Relaxed crystal structures

BaTi2As2 (I4/mmm), relaxed in r2SCAN:
{"group": "I4/mmm", "cell": {"a": 4.146, "c": 13.748}, "sites": [["Ba", "2a", 0, 0, 0], ["Ti", "4d", 0, 0.5, 0.25], ["As", "4e", 0, 0, 0.3611]]}

K4Ti2ZnAs4 (P-42m), relaxed in r2SCAN:
{"group": "P-42m", "cell": {"a": 6.275, "c": 7.558}, "sites": [["Zn", "1a", 0, 0, 0], ["Ti", "2e", 0.5, 0, 0], ["As", "4n", 0.2436, 0.2436, 0.1765], ["K", "4n", 0.2559, 0.2559, 0.6517]]}

K2Li2Ti3Te6 (R-3m), relaxed in r2SCAN:
{"group": "R-3m", "cell": {"a": 4.263, "c": 69.399}, "sites": [["Ti", "3a", 0, 0, 0], ["Ti", "6c", 0, 0, 0.4475], ["Te", "6c", 0, 0, 0.3554], ["Te", "6c", 0, 0, 0.0931], ["Te", "6c", 0, 0, 0.8053], ["K", "6c", 0, 0, 0.7238], ["Li", "6c", 0, 0, 0.1538]]}

Na2Li4Ti4Te9 (P3m1), relaxed in r2SCAN:
{"group": "P3m1", "cell": {"a": 4.122, "c": 32.534}, "sites": [["Ti", "1c", "2/3", "1/3", 0.0491], ["Ti", "1c", "2/3", "1/3", 0.2575], ["Ti", "1b", "1/3", "2/3", 0.4864], ["Ti", "1b", "1/3", "2/3", 0.6953], ["Te", "1a", 0, 0, -0.0019], ["Te", "1b", "1/3", "2/3", 0.0977], ["Te", "1a", 0, 0, 0.208], ["Te", "1b", "1/3", "2/3", 0.3063], ["Te", "1c", "2/3", "1/3", 0.4375], ["Te", "1a", 0, 0, 0.5358], ["Te", "1c", "2/3", "1/3", 0.6459], ["Te", "1a", 0, 0, 0.7436], ["Te", "1b", "1/3", "2/3", 0.8744], ["Li", "1c", "2/3", "1/3", 0.1535], ["Li", "1b", "1/3", "2/3", 0.5904], ["Li", "1a", 0, 0, 0.9035], ["Li", "1b", "1/3", "2/3", 0.9567], ["Na", "1a", 0, 0, 0.372], ["Na", "1c", "2/3", "1/3", 0.8145]]}

Na4Li2ZrTi3Te9 (P3m1), relaxed in r2SCAN:
{"group": "P3m1", "cell": {"a": 4.155, "c": 33.947}, "sites": [["Zr", "1c", "2/3", "1/3", 0.0524], ["Ti", "1c", "2/3", "1/3", 0.2745], ["Ti", "1b", "1/3", "2/3", 0.4925], ["Ti", "1b", "1/3", "2/3", 0.7118], ["Te", "1a", 0, 0, 0.0002], ["Te", "1b", "1/3", "2/3", 0.103], ["Te", "1a", 0, 0, 0.2277], ["Te", "1b", "1/3", "2/3", 0.3209], ["Te", "1c", "2/3", "1/3", 0.446], ["Te", "1a", 0, 0, 0.539], ["Te", "1c", "2/3", "1/3", 0.6648], ["Te", "1a", 0, 0, 0.7576], ["Te", "1b", "1/3", "2/3", 0.8819], ["Na", "1c", "2/3", "1/3", 0.1666], ["Na", "1a", 0, 0, 0.3842], ["Na", "1b", "1/3", "2/3", 0.6022], ["Na", "1c", "2/3", "1/3", 0.825], ["Li", "1a", 0, 0, 0.9058], ["Li", "1b", "1/3", "2/3", 0.9597]]}

Li6Ti4Te9 (P-3m1), relaxed in r2SCAN:
{"group": "P-3m1", "cell": {"a": 12.555, "c": 7.192}, "sites": [["Ti", "6g", 0.3342, 0, 0], ["Ti", "2d", "1/3", "2/3", 0.0125], ["Te", "6i", 0.1189, 0.8811, 0.2338], ["Te", "6i", 0.7752, 0.2248, 0.2127], ["Te", "6i", 0.4477, 0.5523, 0.2193], ["Li", "6i", 0.1117, 0.8883, 0.6336], ["Li", "6i", 0.7689, 0.2311, 0.5934]]}

Li8LuScTi4Te13 (P3m1), relaxed in r2SCAN:
{"group": "P3m1", "cell": {"a": 4.136, "c": 45.335}, "sites": [["Lu", "1c", "2/3", "1/3", 0.0411], ["Ti", "1b", "1/3", "2/3", 0.1955], ["Ti", "1b", "1/3", "2/3", 0.3441], ["Ti", "1b", "1/3", "2/3", 0.4924], ["Ti", "1b", "1/3", "2/3", 0.6413], ["Sc", "1b", "1/3", "2/3", 0.7937], ["Te", "1a", 0, 0, 0.0001], ["Te", "1b", "1/3", "2/3", 0.0798], ["Te", "1c", "2/3", "1/3", 0.1598], ["Te", "1a", 0, 0, 0.2305], ["Te", "1c", "2/3", "1/3", 0.309], ["Te", "1a", 0, 0, 0.3791], ["Te", "1c", "2/3", "1/3", 0.4574], ["Te", "1a", 0, 0, 0.5274], ["Te", "1c", "2/3", "1/3", 0.606], ["Te", "1a", 0, 0, 0.6761], ["Te", "1c", "2/3", "1/3", 0.7551], ["Te", "1a", 0, 0, 0.8302], ["Te", "1b", "1/3", "2/3", 0.91], ["Li", "1a", 0, 0, 0.124], ["Li", "1b", "1/3", "2/3", 0.2701], ["Li", "1b", "1/3", "2/3", 0.4183], ["Li", "1b", "1/3", "2/3", 0.5666], ["Li", "1b", "1/3", "2/3", 0.7184], ["Li", "1c", "2/3", "1/3", 0.8757], ["Li", "1a", 0, 0, 0.927], ["Li", "1b", "1/3", "2/3", 0.9684]]}

Li8LuScTi4Te13 (P3m1), relaxed in PBEsol:
{"group": "P3m1", "cell": {"a": 4.035, "c": 44.686}, "sites": [["Lu", "1c", "2/3", "1/3", 0.0418], ["Ti", "1c", "2/3", "1/3", 0.1947], ["Ti", "1c", "2/3", "1/3", 0.3426], ["Ti", "1c", "2/3", "1/3", 0.4907], ["Ti", "1b", "1/3", "2/3", 0.6421], ["Sc", "1b", "1/3", "2/3", 0.7939], ["Te", "1a", 0, 0, 0], ["Te", "1b", "1/3", "2/3", 0.082], ["Te", "1a", 0, 0, 0.159], ["Te", "1b", "1/3", "2/3", 0.2301], ["Te", "1a", 0, 0, 0.307], ["Te", "1b", "1/3", "2/3", 0.3782], ["Te", "1a", 0, 0, 0.4551], ["Te", "1b", "1/3", "2/3", 0.5265], ["Te", "1c", "2/3", "1/3", 0.6061], ["Te", "1a", 0, 0, 0.6775], ["Te", "1c", "2/3", "1/3", 0.7548], ["Te", "1a", 0, 0, 0.8314], ["Te", "1b", "1/3", "2/3", 0.9099], ["Li", "1c", "2/3", "1/3", 0.1214], ["Li", "1c", "2/3", "1/3", 0.2687], ["Li", "1c", "2/3", "1/3", 0.4166], ["Li", "1a", 0, 0, 0.5665], ["Li", "1b", "1/3", "2/3", 0.7176], ["Li", "1c", "2/3", "1/3", 0.8752], ["Li", "1a", 0, 0, 0.9317], ["Li", "1b", "1/3", "2/3", 0.9697]]}
